Relaxed structures: Fm-3m Pd(111) on P42/mnm MoO2(100)

4 cells of Pd(111) on 2 of MoO2(100), with [1-10] along [001]; the film is strained by +2.9% and −1.8% in the plane and −0.3% along its normal. The learned potential PET-MAD placed the film on the substrate, for up to three pairs of terminations. DFT then relaxed up to 6 Å on each side of the interface, with the rest of the substrate held and the rest of the film rigid, and the same atoms of each slab alone.

The interface (Mo10O20Pd24), relaxed in r2SCAN+rVV10:
54
Lattice="-5.4114 0 0 -2.7057 -4.912 0 0 0 38.4" pbc="T T F"
O -6.77 -4.74 6.789
O -4.064 -4.74 6.789
Mo -5.415 -4.893 8.129
Mo -2.71 -4.893 8.129
O -4.06 -1.136 9.001
O -1.354 -1.136 9.001
O -5.411 -3.515 9.373
O -2.705 -3.515 9.373
Mo -6.765 -2.469 10.545
Mo -4.059 -2.469 10.545
O -5.412 -1.381 11.549
O -2.707 -1.381 11.549
O -6.764 -3.844 11.87
O -4.058 -3.844 11.87
Mo -2.706 0 12.961
Mo 0 0 12.961
O -4.081 -1.105 13.939
O -1.325 -1.123 13.943
O -5.402 -3.602 14.351
O -2.704 -3.506 14.406
Mo -6.645 -2.473 15.434
Mo -4.191 -2.418 15.401
O -2.684 -1.359 16.272
O -5.434 -1.183 16.32
O -6.733 -3.819 16.913
O -4.085 -3.67 16.898
Mo -2.582 -0.056 17.826
Mo -2.844 -4.882 17.888
O -1.335 -1.412 18.512
O -4.061 -1.186 18.5
Pd -5.397 -4.177 20.283
Pd -2.714 -4.164 20.312
Pd -4.053 -1.714 20.439
Pd -1.345 -1.743 20.477
Pd -6.764 -3.28 22.644
Pd -4.061 -3.26 22.622
Pd -5.41 -0.807 22.692
Pd -2.703 -0.803 22.689
Pd -6.762 -4.853 24.911
Pd -4.056 -4.848 24.906
Pd -5.407 -2.403 24.896
Pd -2.703 -2.401 24.894
Pd -5.404 -3.983 27.13
Pd -2.698 -3.983 27.13
Pd -4.051 -1.527 27.13
Pd -1.345 -1.527 27.13
Pd -6.755 -3.104 29.338
Pd -4.049 -3.104 29.338
Pd -5.402 -0.648 29.338
Pd -2.697 -0.648 29.338
Pd -6.751 -4.68 31.579
Pd -4.046 -4.68 31.579
Pd -5.398 -2.224 31.579
Pd -2.693 -2.224 31.579

The strained slab of Fm-3m Pd(111) alone (Pd24), relaxed in r2SCAN+rVV10:
24
Lattice="-5.4114 0 0 -2.7057 -4.912 0 0 0 25.6" pbc="T T F"
Pd -5.396 -4.187 7.242
Pd -2.69 -4.187 7.242
Pd -4.044 -1.73 7.24
Pd -1.339 -1.733 7.241
Pd -6.757 -3.301 9.484
Pd -4.051 -3.299 9.483
Pd -5.406 -0.845 9.484
Pd -2.7 -0.844 9.483
Pd -6.761 -4.878 11.697
Pd -4.056 -4.877 11.697
Pd -5.408 -2.422 11.697
Pd -2.703 -2.421 11.696
Pd -5.406 -4.005 13.91
Pd -2.701 -4.005 13.91
Pd -4.053 -1.548 13.91
Pd -1.348 -1.548 13.91
Pd -6.758 -3.126 16.118
Pd -4.052 -3.126 16.118
Pd -5.405 -0.67 16.118
Pd -2.699 -0.67 16.118
Pd -6.754 -4.702 18.36
Pd -4.048 -4.702 18.36
Pd -5.401 -2.245 18.36
Pd -2.695 -2.245 18.36
